Relaxed structures from a DFT study of a neutral Sn atom on Si's site in clean Si(001)-2×1, with its top two layers of Ge

They can include metastable forms and reference structures, such as a clean host or a free molecule. Learned potentials proposed many of the starting structures, and made any amorphous part.

A slab (Ge32H32Si191Sn), relaxed in r2SCAN+rVV10 with the first 64 atoms held:
256
Lattice="15.3748 0 0 0 15.3748 0 0 0 32.5" pbc="T T F"
H 1.133 1.922 6
H 2.711 1.922 6
H 4.977 1.922 6
H 6.554 1.922 6
H 8.82 1.922 6
H 10.398 1.922 6
H 12.664 1.922 6
H 14.242 1.922 6
H 1.133 5.766 6
H 2.711 5.766 6
H 4.977 5.766 6
H 6.554 5.766 6
H 8.82 5.766 6
H 10.398 5.766 6
H 12.664 5.766 6
H 14.242 5.766 6
H 1.133 9.609 6
H 2.711 9.609 6
H 4.977 9.609 6
H 6.554 9.609 6
H 8.82 9.609 6
H 10.398 9.609 6
H 12.664 9.609 6
H 14.242 9.609 6
H 1.133 13.453 6
H 2.711 13.453 6
H 4.977 13.453 6
H 6.554 13.453 6
H 8.82 13.453 6
H 10.398 13.453 6
H 12.664 13.453 6
H 14.242 13.453 6
Si 0 1.922 6.968
Si 3.844 1.922 6.968
Si 7.687 1.922 6.968
Si 11.531 1.922 6.968
Si 0 5.766 6.968
Si 3.844 5.766 6.968
Si 7.687 5.766 6.968
Si 11.531 5.766 6.968
Si 0 9.609 6.968
Si 3.844 9.609 6.968
Si 7.687 9.609 6.968
Si 11.531 9.609 6.968
Si 0 13.453 6.968
Si 3.844 13.453 6.968
Si 7.687 13.453 6.968
Si 11.531 13.453 6.968
Si 0 0 8.327
Si 3.844 0 8.327
Si 7.687 0 8.327
Si 11.531 0 8.327
Si 0 3.844 8.327
Si 3.844 3.844 8.327
Si 7.687 3.844 8.327
Si 11.531 3.844 8.327
Si 0 7.687 8.327
Si 3.844 7.687 8.327
Si 7.687 7.687 8.327
Si 11.531 7.687 8.327
Si 0 11.531 8.327
Si 3.844 11.531 8.327
Si 7.687 11.531 8.327
Si 11.531 11.531 8.327
Si 5.766 -0.001 9.688
Si 9.609 -0.001 9.683
Si 1.921 3.843 9.682
Si 5.766 3.843 9.688
Si 9.609 3.843 9.683
Si 13.454 3.843 9.687
Si 1.921 7.688 9.682
Si 5.765 7.688 9.688
Si 9.609 7.688 9.683
Si 13.454 7.688 9.687
Si 1.92 11.535 9.679
Si 5.766 11.532 9.688
Si 9.609 11.532 9.683
Si 13.455 11.535 9.684
Si 1.92 15.371 9.679
Si 13.455 15.371 9.684
Si 1.916 1.916 11.032
Si 5.765 1.92 11.049
Si 9.609 1.92 11.04
Si 13.459 1.916 11.041
Si 1.92 5.765 11.039
Si 5.764 5.765 11.048
Si 9.61 5.765 11.04
Si 13.455 5.765 11.047
Si 1.916 9.615 11.032
Si 5.765 9.611 11.049
Si 9.609 9.611 11.04
Si 13.459 9.615 11.041
Si 1.922 13.453 11.042
Si 9.609 13.453 11.042
Si 5.766 13.453 11.051
Si 13.453 13.453 11.05
Si 0.006 1.919 12.404
Si 3.829 1.91 12.39
Si 7.693 1.921 12.406
Si 11.535 1.911 12.391
Si 0.005 5.765 12.406
Si 3.836 5.765 12.402
Si 7.692 5.765 12.402
Si 11.529 5.766 12.402
Si 0.006 9.611 12.404
Si 3.829 9.621 12.391
Si 7.692 9.609 12.406
Si 11.535 9.621 12.391
Si 0.005 13.453 12.406
Si 3.839 13.453 12.407
Si 7.692 13.453 12.407
Si 11.526 13.453 12.407
Si 3.817 3.827 13.743
Si 11.536 3.828 13.744
Si 3.822 7.703 13.742
Si 11.541 7.704 13.742
Si 0.011 -0.001 13.767
Si 3.838 0 13.766
Si 7.698 0 13.769
Si 11.527 0 13.766
Si 0.006 3.841 13.764
Si 7.693 3.845 13.764
Si 0.011 7.689 13.765
Si 7.698 7.684 13.765
Si 0.005 11.532 13.766
Si 3.832 11.532 13.766
Si 7.692 11.53 13.768
Si 11.521 11.532 13.767
Si 1.926 0 15.145
Si 5.768 0.001 15.113
Si 9.613 0.001 15.145
Si 13.457 -0.001 15.11
Si 1.917 3.843 15.143
Si 5.74 3.821 15.079
Si 9.629 3.823 15.113
Si 13.452 3.842 15.108
Si 1.925 7.689 15.142
Si 5.745 7.707 15.079
Si 9.636 7.707 15.113
Si 13.458 7.689 15.108
Si 1.918 11.532 15.145
Si 5.762 11.531 15.112
Si 9.605 11.53 15.145
Si 13.45 11.533 15.111
Si 5.629 5.764 16.366
Si 9.745 5.765 16.416
Si 1.922 1.922 16.512
Si 5.764 1.922 16.469
Si 9.611 1.922 16.515
Si 13.455 1.921 16.463
Si 1.905 5.766 16.513
Si 13.474 5.766 16.463
Si 1.921 9.61 16.511
Si 5.761 9.608 16.466
Si 9.61 9.608 16.514
Si 13.454 9.61 16.462
Si 1.922 13.453 16.514
Si 5.766 13.453 16.468
Si 9.609 13.453 16.513
Si 13.453 13.454 16.466
Si 11.558 1.921 17.848
Si 15.351 1.92 17.849
Si 11.594 5.763 17.849
Si 11.557 9.614 17.847
Si 15.349 9.609 17.848
Si 3.867 1.921 17.851
Si 7.663 1.881 17.856
Si 3.834 5.763 17.851
Sn 7.663 5.766 17.863
Si 15.351 5.77 17.853
Si 3.866 9.614 17.85
Si 7.659 9.643 17.851
Si 3.869 13.45 17.852
Si 7.664 13.454 17.854
Si 11.555 13.45 17.85
Si 15.35 13.457 17.851
Si 3.867 -0.001 19.209
Si 11.553 0 19.206
Si 15.323 0.003 19.217
Si 3.899 3.84 19.217
Si 11.584 3.839 19.213
Si 15.353 3.843 19.206
Si 3.869 7.692 19.207
Si 11.551 7.692 19.203
Si 15.323 7.692 19.218
Si 3.895 11.531 19.218
Si 7.661 11.546 19.21
Si 11.581 11.531 19.215
Si 15.351 11.531 19.205
Si 7.635 15.355 19.225
Si 7.667 3.697 19.322
Si 7.629 7.831 19.326
Si 1.91 0.002 20.497
Si 1.936 3.842 20.494
Si 9.651 3.812 20.538
Si 1.912 7.692 20.496
Si 9.616 7.713 20.529
Si 1.932 11.532 20.495
Si 9.621 11.525 20.496
Si 9.601 15.373 20.501
Si 13.428 0.003 20.645
Si 13.476 3.844 20.646
Si 13.425 7.692 20.646
Si 13.474 11.532 20.645
Si 5.766 3.816 20.691
Si 5.716 7.715 20.692
Si 5.785 11.532 20.655
Si 5.738 15.372 20.657
Si 1.928 1.923 21.835
Si 1.924 5.767 21.825
Si 9.604 5.765 21.83
Si 1.927 9.613 21.835
Si 9.607 13.446 21.824
Si 1.919 13.454 21.829
Si 9.637 1.896 21.876
Si 9.635 9.625 21.867
Si 13.455 1.923 22.03
Si 5.767 5.766 22.038
Si 13.45 5.768 22.023
Si 13.45 9.614 22.032
Si 5.759 13.451 22.037
Si 13.447 13.454 22.021
Si 5.746 1.902 22.066
Si 5.747 9.629 22.068
Ge 0.056 1.783 23.37
Ge 7.741 1.776 23.39
Ge 3.775 2.046 23.404
Ge 11.508 2.062 23.418
Ge 3.785 5.634 23.375
Ge 11.474 5.647 23.367
Ge 0.053 5.899 23.362
Ge 7.745 5.899 23.379
Ge 0.053 9.471 23.368
Ge 7.745 9.476 23.385
Ge 3.774 9.765 23.405
Ge 11.497 9.772 23.41
Ge 3.778 13.319 23.38
Ge 11.47 13.33 23.361
Ge 0.046 13.585 23.363
Ge 7.745 13.585 23.369
Ge 10.573 0.011 24.229
Ge 0.966 3.843 24.21
Ge 8.659 3.838 24.214
Ge 2.866 7.691 24.215
Ge 10.567 7.707 24.218
Ge 0.958 11.532 24.214
Ge 8.664 11.533 24.226
Ge 2.845 15.367 24.228
Ge 3.327 3.853 25.07
Ge 11.024 3.87 25.066
Ge 0.498 7.683 25.054
Ge 8.2 7.686 25.067
Ge 3.313 11.548 25.085
Ge 11.034 11.568 25.083
Ge 0.478 15.367 25.059
Ge 8.198 15.361 25.072

A slab (Ge32H32Si191Sn), relaxed in r2SCAN+rVV10 with the first 64 atoms held:
256
Lattice="15.3748 0 0 0 15.3748 0 0 0 32.5" pbc="T T F"
H 1.133 1.922 6
H 2.711 1.922 6
H 4.977 1.922 6
H 6.554 1.922 6
H 8.82 1.922 6
H 10.398 1.922 6
H 12.664 1.922 6
H 14.242 1.922 6
H 1.133 5.766 6
H 2.711 5.766 6
H 4.977 5.766 6
H 6.554 5.766 6
H 8.82 5.766 6
H 10.398 5.766 6
H 12.664 5.766 6
H 14.242 5.766 6
H 1.133 9.609 6
H 2.711 9.609 6
H 4.977 9.609 6
H 6.554 9.609 6
H 8.82 9.609 6
H 10.398 9.609 6
H 12.664 9.609 6
H 14.242 9.609 6
H 1.133 13.453 6
H 2.711 13.453 6
H 4.977 13.453 6
H 6.554 13.453 6
H 8.82 13.453 6
H 10.398 13.453 6
H 12.664 13.453 6
H 14.242 13.453 6
Si 0 1.922 6.968
Si 3.844 1.922 6.968
Si 7.687 1.922 6.968
Si 11.531 1.922 6.968
Si 0 5.766 6.968
Si 3.844 5.766 6.968
Si 7.687 5.766 6.968
Si 11.531 5.766 6.968
Si 0 9.609 6.968
Si 3.844 9.609 6.968
Si 7.687 9.609 6.968
Si 11.531 9.609 6.968
Si 0 13.453 6.968
Si 3.844 13.453 6.968
Si 7.687 13.453 6.968
Si 11.531 13.453 6.968
Si 0 0 8.327
Si 3.844 0 8.327
Si 7.687 0 8.327
Si 11.531 0 8.327
Si 0 3.844 8.327
Si 3.844 3.844 8.327
Si 7.687 3.844 8.327
Si 11.531 3.844 8.327
Si 0 7.687 8.327
Si 3.844 7.687 8.327
Si 7.687 7.687 8.327
Si 11.531 7.687 8.327
Si 0 11.531 8.327
Si 3.844 11.531 8.327
Si 7.687 11.531 8.327
Si 11.531 11.531 8.327
Si 1.922 0 9.685
Si 5.765 0 9.689
Si 9.61 0 9.685
Si 13.453 0 9.689
Si 1.922 3.844 9.686
Si 5.757 3.83 9.677
Si 9.618 3.83 9.672
Si 13.453 3.844 9.69
Si 1.922 7.687 9.686
Si 5.767 7.687 9.689
Si 9.608 7.687 9.685
Si 13.453 7.687 9.691
Si 1.922 11.531 9.686
Si 5.757 11.545 9.677
Si 9.618 11.545 9.672
Si 13.452 11.531 9.69
Si 1.921 1.922 11.044
Si 9.61 1.918 11.046
Si 5.746 5.745 11.028
Si 9.629 5.745 11.019
Si 1.922 5.765 11.046
Si 1.922 9.609 11.046
Si 5.746 9.629 11.027
Si 9.629 9.629 11.019
Si 1.921 13.453 11.044
Si 9.61 13.456 11.046
Si 5.765 1.919 11.055
Si 13.454 1.922 11.052
Si 13.453 5.766 11.055
Si 13.453 9.609 11.055
Si 5.765 13.456 11.055
Si 13.454 13.453 11.052
Si 7.692 5.631 12.318
Si 7.692 9.743 12.317
Si 0.005 1.921 12.41
Si 3.837 1.921 12.41
Si 7.692 1.901 12.413
Si 11.528 1.921 12.41
Si 0.005 5.765 12.412
Si 3.838 5.764 12.414
Si 11.526 5.764 12.415
Si 0.005 9.609 12.412
Si 3.838 9.612 12.414
Si 11.526 9.612 12.415
Si 0.005 13.453 12.41
Si 3.837 13.455 12.41
Si 7.693 13.473 12.413
Si 11.527 13.455 12.41
Si 0.005 0 13.771
Si 3.832 0.001 13.773
Si 7.692 0 13.778
Si 11.521 0 13.773
Si 0.011 3.843 13.772
Si 3.835 3.841 13.773
Si 7.699 3.806 13.774
Si 11.529 3.841 13.773
Si 0.005 7.687 13.774
Si 3.793 7.688 13.777
Sn 7.694 7.687 13.786
Si 11.558 7.688 13.778
Si 0.011 11.531 13.772
Si 3.835 11.534 13.773
Si 11.529 11.534 13.773
Si 7.698 11.568 13.774
Si 5.76 0 15.12
Si 13.451 0 15.118
Si 5.765 3.844 15.117
Si 13.458 3.843 15.119
Si 13.47 7.687 15.123
Si 5.765 11.53 15.117
Si 13.458 11.532 15.119
Si 1.917 0 15.151
Si 9.608 0 15.153
Si 1.924 3.843 15.152
Si 9.618 3.844 15.151
Si 1.897 7.687 15.156
Si 5.619 7.688 15.225
Si 1.924 11.532 15.152
Si 9.618 11.53 15.151
Si 9.749 7.687 15.261
Si 1.921 1.921 16.52
Si 5.763 1.923 16.474
Si 9.612 1.923 16.521
Si 13.454 1.921 16.473
Si 5.74 5.743 16.508
Si 1.92 5.762 16.524
Si 13.456 5.762 16.476
Si 1.92 9.613 16.524
Si 5.74 9.632 16.508
Si 13.456 9.612 16.476
Si 1.921 13.454 16.52
Si 5.763 13.452 16.473
Si 9.612 13.452 16.521
Si 13.454 13.454 16.473
Si 9.637 5.742 16.557
Si 9.637 9.632 16.557
Si 3.865 1.919 17.86
Si 7.663 1.925 17.855
Si 11.559 1.919 17.86
Si 15.35 1.924 17.859
Si 3.851 5.749 17.885
Si 11.576 5.748 17.886
Si 7.664 5.765 17.86
Si 15.35 5.76 17.862
Si 3.85 9.626 17.886
Si 7.664 9.61 17.86
Si 11.576 9.625 17.886
Si 15.351 9.616 17.862
Si 3.866 13.456 17.86
Si 7.663 13.45 17.855
Si 11.559 13.455 17.86
Si 15.35 13.452 17.859
Si 3.894 0 19.225
Si 7.665 0 19.21
Si 11.586 0 19.225
Si 15.352 0 19.215
Si 3.854 3.831 19.233
Si 7.636 3.843 19.223
Si 11.567 3.829 19.235
Si 15.322 3.84 19.229
Si 3.893 7.687 19.228
Si 7.665 7.687 19.216
Si 11.59 7.687 19.229
Si 15.352 7.688 19.214
Si 3.854 11.545 19.234
Si 7.635 11.532 19.223
Si 11.568 11.545 19.234
Si 15.322 11.535 19.229
Si 1.933 0.001 20.506
Si 9.622 -0.001 20.499
Si 1.9 3.837 20.518
Si 9.597 3.841 20.503
Si 1.932 7.689 20.505
Si 9.625 7.686 20.501
Si 1.9 11.541 20.518
Si 9.597 11.532 20.502
Si 5.79 0 20.653
Si 13.48 0 20.659
Si 5.742 3.841 20.656
Si 13.438 3.835 20.672
Si 5.789 7.688 20.655
Si 13.481 7.687 20.66
Si 5.742 11.533 20.656
Si 13.438 11.539 20.672
Si 1.916 1.917 21.848
Si 9.608 1.919 21.838
Si 1.92 5.767 21.84
Si 9.61 5.764 21.836
Si 1.92 9.611 21.84
Si 9.611 9.609 21.834
Si 9.609 13.454 21.836
Si 1.915 13.461 21.851
Si 5.767 1.921 22.035
Si 13.459 1.914 22.049
Si 5.765 5.765 22.034
Si 13.457 5.765 22.041
Si 5.766 9.61 22.034
Si 13.457 9.609 22.041
Si 5.766 13.455 22.036
Si 13.459 13.459 22.049
Ge 3.791 1.784 23.381
Ge 11.476 1.784 23.38
Ge 0.056 2.047 23.396
Ge 7.741 2.058 23.38
Ge 0.056 5.628 23.387
Ge 7.742 5.629 23.376
Ge 3.79 5.901 23.378
Ge 11.478 5.903 23.379
Ge 3.791 9.473 23.377
Ge 11.476 9.474 23.378
Ge 0.057 9.742 23.386
Ge 7.742 9.746 23.375
Ge 0.055 13.321 23.4
Ge 7.742 13.319 23.377
Ge 3.792 13.591 23.381
Ge 11.475 13.592 23.38
Ge 8.658 0.001 24.217
Ge 2.875 3.843 24.217
Ge 10.56 3.844 24.211
Ge 0.975 7.684 24.221
Ge 8.657 7.688 24.212
Ge 2.877 11.532 24.214
Ge 10.558 11.532 24.214
Ge 0.979 15.371 24.239
Ge 3.351 0 25.074
Ge 11.021 0 25.069
Ge 0.512 3.843 25.072
Ge 8.196 3.845 25.064
Ge 3.342 7.687 25.066
Ge 11.021 7.689 25.064
Ge 0.515 11.526 25.073
Ge 8.194 11.531 25.062

A slab (Ge32H32Si191Sn), relaxed in r2SCAN+rVV10 with the first 64 atoms held:
256
Lattice="15.3748 0 0 0 15.3748 0 0 0 32.5" pbc="T T F"
H 1.133 1.922 6
H 2.711 1.922 6
H 4.977 1.922 6
H 6.554 1.922 6
H 8.82 1.922 6
H 10.398 1.922 6
H 12.664 1.922 6
H 14.242 1.922 6
H 1.133 5.766 6
H 2.711 5.766 6
H 4.977 5.766 6
H 6.554 5.766 6
H 8.82 5.766 6
H 10.398 5.766 6
H 12.664 5.766 6
H 14.242 5.766 6
H 1.133 9.609 6
H 2.711 9.609 6
H 4.977 9.609 6
H 6.554 9.609 6
H 8.82 9.609 6
H 10.398 9.609 6
H 12.664 9.609 6
H 14.242 9.609 6
H 1.133 13.453 6
H 2.711 13.453 6
H 4.977 13.453 6
H 6.554 13.453 6
H 8.82 13.453 6
H 10.398 13.453 6
H 12.664 13.453 6
H 14.242 13.453 6
Si 0 1.922 6.968
Si 3.844 1.922 6.968
Si 7.687 1.922 6.968
Si 11.531 1.922 6.968
Si 0 5.766 6.968
Si 3.844 5.766 6.968
Si 7.687 5.766 6.968
Si 11.531 5.766 6.968
Si 0 9.609 6.968
Si 3.844 9.609 6.968
Si 7.687 9.609 6.968
Si 11.531 9.609 6.968
Si 0 13.453 6.968
Si 3.844 13.453 6.968
Si 7.687 13.453 6.968
Si 11.531 13.453 6.968
Si 0 0 8.327
Si 3.844 0 8.327
Si 7.687 0 8.327
Si 11.531 0 8.327
Si 0 3.844 8.327
Si 3.844 3.844 8.327
Si 7.687 3.844 8.327
Si 11.531 3.844 8.327
Si 0 7.687 8.327
Si 3.844 7.687 8.327
Si 7.687 7.687 8.327
Si 11.531 7.687 8.327
Si 0 11.531 8.327
Si 3.844 11.531 8.327
Si 7.687 11.531 8.327
Si 11.531 11.531 8.327
Si 1.922 0 9.685
Si 5.765 0 9.689
Si 9.61 0 9.685
Si 13.453 0 9.689
Si 1.922 3.844 9.685
Si 5.757 3.83 9.677
Si 9.618 3.83 9.672
Si 13.453 3.844 9.69
Si 1.922 7.687 9.686
Si 5.767 7.687 9.689
Si 9.608 7.687 9.685
Si 13.453 7.687 9.691
Si 1.922 11.531 9.685
Si 5.757 11.544 9.677
Si 9.618 11.545 9.672
Si 13.453 11.53 9.69
Si 1.921 1.922 11.044
Si 9.61 1.919 11.046
Si 5.746 5.745 11.027
Si 9.629 5.745 11.019
Si 1.922 5.765 11.046
Si 1.922 9.609 11.046
Si 5.746 9.629 11.028
Si 9.629 9.63 11.019
Si 1.921 13.453 11.044
Si 9.61 13.456 11.046
Si 5.765 1.919 11.055
Si 13.454 1.922 11.052
Si 13.453 5.766 11.055
Si 13.453 9.609 11.055
Si 5.765 13.456 11.055
Si 13.454 13.453 11.052
Si 7.692 5.631 12.317
Si 7.692 9.743 12.317
Si 0.005 1.921 12.41
Si 3.837 1.921 12.41
Si 7.693 1.901 12.413
Si 11.527 1.921 12.41
Si 0.005 5.766 12.412
Si 3.838 5.763 12.414
Si 11.526 5.764 12.415
Si 0.005 9.608 12.412
Si 3.838 9.612 12.414
Si 11.526 9.612 12.415
Si 0.005 13.453 12.41
Si 3.837 13.455 12.41
Si 7.692 13.473 12.413
Si 11.527 13.454 12.41
Si 0.011 0 13.772
Si 3.837 0 13.772
Si 7.698 0 13.779
Si 11.527 0 13.772
Si 0.005 3.843 13.772
Si 3.83 3.841 13.773
Si 7.693 3.806 13.774
Si 11.524 3.841 13.773
Si 0.011 7.687 13.774
Si 3.799 7.688 13.776
Sn 7.702 7.687 13.786
Si 11.564 7.688 13.778
Si 0.005 11.531 13.772
Si 3.83 11.534 13.773
Si 11.524 11.534 13.773
Si 7.693 11.568 13.774
Si 5.766 0 15.119
Si 13.457 0 15.117
Si 5.758 3.845 15.117
Si 13.452 3.843 15.119
Si 13.476 7.688 15.123
Si 5.758 11.53 15.117
Si 13.452 11.532 15.119
Si 1.925 0 15.151
Si 9.616 0 15.153
Si 1.916 3.843 15.153
Si 9.61 3.844 15.151
Si 1.905 7.687 15.156
Si 5.627 7.688 15.224
Si 1.916 11.532 15.153
Si 9.61 11.53 15.151
Si 9.757 7.687 15.262
Si 1.921 1.921 16.52
Si 5.763 1.923 16.473
Si 9.612 1.923 16.521
Si 13.454 1.921 16.473
Si 5.74 5.744 16.508
Si 1.92 5.762 16.524
Si 13.455 5.763 16.476
Si 1.92 9.612 16.524
Si 5.74 9.632 16.508
Si 13.455 9.612 16.476
Si 1.921 13.454 16.52
Si 5.763 13.452 16.473
Si 9.612 13.452 16.521
Si 13.454 13.454 16.473
Si 9.636 5.742 16.557
Si 9.637 9.633 16.558
Si 3.866 1.924 17.86
Si 7.663 1.92 17.855
Si 11.559 1.923 17.86
Si 15.35 1.919 17.859
Si 3.85 5.745 17.886
Si 11.576 5.744 17.886
Si 7.663 5.77 17.86
Si 15.35 5.765 17.862
Si 3.85 9.629 17.886
Si 7.663 9.605 17.861
Si 11.576 9.63 17.887
Si 15.35 9.611 17.862
Si 3.866 13.451 17.859
Si 7.663 13.455 17.855
Si 11.559 13.451 17.86
Si 15.35 13.456 17.858
Si 3.864 0 19.215
Si 7.635 0 19.22
Si 11.556 -0.001 19.215
Si 15.322 0 19.225
Si 3.884 3.83 19.243
Si 7.665 3.843 19.213
Si 11.598 3.829 19.244
Si 15.352 3.841 19.218
Si 3.862 7.687 19.22
Si 7.635 7.687 19.227
Si 11.559 7.687 19.219
Si 15.322 7.687 19.224
Si 3.884 11.545 19.243
Si 7.665 11.532 19.213
Si 11.598 11.545 19.244
Si 15.352 11.535 19.218
Si 1.907 0.001 20.506
Si 9.596 0 20.499
Si 1.926 3.837 20.517
Si 9.623 3.842 20.502
Si 1.905 7.688 20.508
Si 9.598 7.687 20.502
Si 1.926 11.542 20.516
Si 9.623 11.533 20.502
Si 5.741 0 20.653
Si 13.431 -0.001 20.659
Si 5.79 3.841 20.656
Si 13.487 3.835 20.672
Si 5.74 7.687 20.656
Si 13.432 7.687 20.66
Si 5.79 11.534 20.656
Si 13.487 11.54 20.672
Si 1.915 1.917 21.849
Si 9.607 1.92 21.835
Si 1.919 5.765 21.842
Si 9.61 5.764 21.835
Si 1.919 9.612 21.841
Si 9.61 9.61 21.834
Si 1.916 13.461 21.849
Si 9.608 13.454 21.837
Si 5.766 1.92 22.036
Si 13.459 1.914 22.049
Si 5.766 5.764 22.035
Si 13.457 5.765 22.041
Si 5.765 9.61 22.035
Si 13.456 9.609 22.041
Si 5.766 13.454 22.036
Si 13.46 13.459 22.049
Ge 0.055 1.776 23.398
Ge 7.742 1.785 23.378
Ge 3.79 2.055 23.379
Ge 11.475 2.055 23.377
Ge 3.791 5.626 23.38
Ge 11.477 5.628 23.379
Ge 0.055 5.9 23.388
Ge 7.743 5.901 23.377
Ge 0.055 9.472 23.387
Ge 7.743 9.474 23.374
Ge 3.789 9.744 23.377
Ge 11.476 9.744 23.377
Ge 3.791 13.316 23.381
Ge 11.476 13.317 23.38
Ge 0.057 13.595 23.399
Ge 7.741 13.591 23.38
Ge 10.555 -0.001 24.215
Ge 0.971 3.84 24.221
Ge 8.659 3.844 24.214
Ge 2.876 7.684 24.215
Ge 10.558 7.686 24.214
Ge 0.972 11.53 24.223
Ge 8.658 11.532 24.214
Ge 2.879 15.372 24.225
Ge 0.518 -0.001 25.091
Ge 8.191 0.001 25.068
Ge 3.338 3.84 25.067
Ge 11.024 3.841 25.064
Ge 0.514 7.687 25.072
Ge 8.194 7.689 25.062
Ge 3.34 11.528 25.067
Ge 11.023 11.529 25.065
